Relaxed structures from a DFT study of these cases:
- Zn in place of one Ni atom 0.2 Å below the Al/Ni-terminated NiAl(110) surface
- Zn in place of one Ni atom 2.1 Å below the Al/Ni-terminated NiAl(110) surface
- Zn in place of one Ni atom 4.2 Å below the Al/Ni-terminated NiAl(110) surface

They can include metastable forms, forms that only their symmetry keeps from distorting, and reference structures, such as a clean host or a free molecule. Many lattices were held, and may come from another functional. Learned potentials proposed many of the starting structures, and made any amorphous part.

A slab (36 Al, 35 Ni and 1 Zn atoms), relaxed in rev-vdW-DF2 with the first 24 atoms held:
72
Lattice="8.6358 0 0 -2.8786 8.1419 0 0 0 23.7" pbc="T T F"
Ni 0 0 5.5
Al 6.237 0.678 5.5
Ni 3.838 1.357 5.5
Al 1.439 2.035 5.5
Ni -0.96 2.714 5.5
Al 5.277 3.392 5.5
Ni 2.879 4.071 5.5
Al 0.48 4.75 5.5
Ni -1.919 5.428 5.5
Al 4.318 6.106 5.5
Ni 1.919 6.785 5.5
Al -0.48 7.463 5.5
Al 4.318 0 7.535
Ni 1.919 0.678 7.535
Al -0.48 1.357 7.535
Ni 5.757 2.035 7.535
Al 3.358 2.714 7.535
Ni 0.959 3.392 7.535
Al -1.439 4.071 7.535
Ni 4.798 4.75 7.535
Al 2.399 5.428 7.535
Ni 0 6.106 7.535
Al -2.399 6.785 7.535
Ni 3.838 7.463 7.535
Ni 8.631 0.001 9.569
Al 6.236 0.68 9.564
Ni 3.835 1.358 9.561
Al 1.439 2.035 9.575
Ni -0.957 2.713 9.562
Al 5.279 3.391 9.564
Ni 2.883 4.069 9.569
Al 0.481 4.747 9.575
Ni -1.915 5.428 9.561
Al 4.318 6.106 9.561
Ni 1.915 6.784 9.561
Al -0.481 7.465 9.575
Al 4.316 0.004 11.593
Ni 1.918 0.682 11.625
Al -0.474 1.361 11.611
Ni 5.757 2.035 11.592
Al 3.352 2.71 11.611
Ni 0.961 3.388 11.625
Al -1.437 4.067 11.594
Ni 4.79 4.745 11.588
Al 2.398 5.426 11.598
Ni 0 6.106 11.621
Al -2.398 6.786 11.598
Ni 3.846 7.468 11.587
Al 6.253 0.69 13.616
Ni 3.824 1.33 13.634
Ni -0.944 2.739 13.634
Al 5.261 3.381 13.615
Ni 2.854 4.075 13.639
Ni 6.708 5.416 13.594
Al 4.318 6.106 13.622
Ni 1.928 6.796 13.594
Ni -2.854 8.137 13.639
Al 1.44 2.035 13.696
Al 0.474 4.779 13.667
Al -0.473 7.433 13.667
Ni 4.812 4.72 15.545
Ni 3.824 7.492 15.545
Ni 1.942 0.602 15.611
Ni 5.758 2.036 15.55
Ni 0.937 3.468 15.61
Al 2.489 5.436 15.744
Al 6.147 6.776 15.744
Al 4.374 0.049 15.751
Al -0.468 1.365 15.765
Al 3.346 2.706 15.765
Al 7.141 4.022 15.751
Zn 0 6.107 16.266

A slab (36 Al, 35 Ni and 1 Zn atoms), relaxed in rev-vdW-DF2 with the first 24 atoms held:
72
Lattice="8.6358 0 0 -2.8786 8.1419 0 0 0 23.7" pbc="T T F"
Ni 0 0 5.5
Al 6.237 0.678 5.5
Ni 3.838 1.357 5.5
Al 1.439 2.035 5.5
Ni -0.96 2.714 5.5
Al 5.277 3.392 5.5
Ni 2.879 4.071 5.5
Al 0.48 4.75 5.5
Ni -1.919 5.428 5.5
Al 4.318 6.106 5.5
Ni 1.919 6.785 5.5
Al -0.48 7.463 5.5
Al 4.318 0 7.535
Ni 1.919 0.678 7.535
Al -0.48 1.357 7.535
Ni 5.757 2.035 7.535
Al 3.358 2.714 7.535
Ni 0.959 3.392 7.535
Al -1.439 4.071 7.535
Ni 4.798 4.75 7.535
Al 2.399 5.428 7.535
Ni 0 6.106 7.535
Al -2.399 6.785 7.535
Ni 3.838 7.463 7.535
Ni 3.842 1.346 9.547
Ni 1.915 6.796 9.547
Ni 0 0 9.565
Al 6.239 0.679 9.57
Al 1.438 2.035 9.572
Ni 7.673 2.716 9.563
Al 5.277 3.392 9.572
Ni 2.879 4.071 9.573
Al 0.48 4.75 9.572
Ni -1.916 5.425 9.563
Al 4.319 6.107 9.571
Al -0.482 7.463 9.57
Al 4.318 0 11.609
Ni 1.924 0.672 11.608
Al -0.478 1.354 11.6
Ni 5.761 2.03 11.613
Al 3.369 2.689 11.571
Ni 0.959 3.393 11.614
Al -1.439 4.071 11.604
Ni 4.798 4.749 11.614
Al 2.388 5.453 11.571
Ni -0.003 6.112 11.613
Al -2.4 6.788 11.599
Ni 3.833 7.47 11.608
Ni 0 0 13.637
Ni 3.838 1.369 13.632
Al 1.413 1.977 13.649
Ni -0.929 2.696 13.631
Ni 6.687 5.446 13.631
Al 4.344 6.164 13.649
Ni 1.92 6.773 13.632
Al 6.232 0.677 13.656
Al 5.354 3.373 13.651
Al 0.404 4.769 13.651
Al -0.475 7.465 13.656
Zn 2.879 4.071 13.765
Ni 1.923 0.677 15.596
Ni 5.766 2.032 15.594
Ni 0.992 3.4 15.575
Ni 4.765 4.742 15.575
Ni -0.009 6.11 15.595
Ni 3.834 7.465 15.596
Al 4.318 0 15.773
Al -0.478 1.357 15.785
Al -1.439 4.071 15.772
Al 6.235 6.785 15.785
Al 3.383 2.661 15.953
Al 2.374 5.481 15.952

A slab (36 Al, 35 Ni and 1 Zn atoms), relaxed in rev-vdW-DF2 with the first 24 atoms held:
72
Lattice="8.6358 0 0 -2.8786 8.1419 0 0 0 23.7" pbc="T T F"
Ni 0 0 5.5
Al 6.237 0.678 5.5
Ni 3.838 1.357 5.5
Al 1.439 2.035 5.5
Ni -0.96 2.714 5.5
Al 5.277 3.392 5.5
Ni 2.879 4.071 5.5
Al 0.48 4.75 5.5
Ni -1.919 5.428 5.5
Al 4.318 6.106 5.5
Ni 1.919 6.785 5.5
Al -0.48 7.463 5.5
Al 4.318 0 7.535
Ni 1.919 0.678 7.535
Al -0.48 1.357 7.535
Ni 5.757 2.035 7.535
Al 3.358 2.714 7.535
Ni 0.959 3.392 7.535
Al -1.439 4.071 7.535
Ni 4.798 4.75 7.535
Al 2.399 5.428 7.535
Ni 0 6.106 7.535
Al -2.399 6.785 7.535
Ni 3.838 7.463 7.535
Al 5.293 3.358 9.532
Al 4.302 6.14 9.532
Ni 8.63 0.007 9.565
Al 6.237 0.679 9.585
Ni 3.844 1.35 9.565
Al 1.442 2.033 9.569
Ni -0.951 2.708 9.57
Ni 2.887 4.073 9.578
Al 0.48 4.749 9.572
Ni 6.708 5.426 9.578
Ni 1.911 6.791 9.57
Al -0.483 7.466 9.57
Al 4.32 0.002 11.613
Ni 1.919 0.678 11.622
Al 8.154 1.356 11.613
Ni 5.761 2.046 11.635
Al 3.337 2.653 11.613
Ni 0.994 3.378 11.617
Al -1.366 4.046 11.611
Al 2.325 5.453 11.611
Ni -0.035 6.121 11.617
Al -2.377 6.845 11.612
Ni 3.834 7.453 11.635
Zn 4.798 4.749 11.651
Ni -0.003 0.016 13.646
Ni 3.841 1.341 13.647
Ni -0.951 2.704 13.641
Ni 2.9 4.082 13.617
Ni 6.695 5.417 13.617
Ni 1.91 6.795 13.641
Al 6.237 0.679 13.675
Al 1.446 2.04 13.668
Al 5.295 3.341 13.747
Al 0.48 4.75 13.659
Al 4.3 6.158 13.746
Al -0.487 7.459 13.668
Ni 1.919 0.679 15.591
Ni 5.769 1.995 15.646
Ni 0.957 3.401 15.59
Ni 4.797 4.75 15.608
Ni 0.002 6.098 15.59
Ni 3.826 7.504 15.646
Al -0.463 1.366 15.809
Al 3.354 2.716 15.789
Al -1.439 4.071 15.791
Al 2.399 5.428 15.791
Al -2.395 6.783 15.789
Al 1.422 8.133 15.809
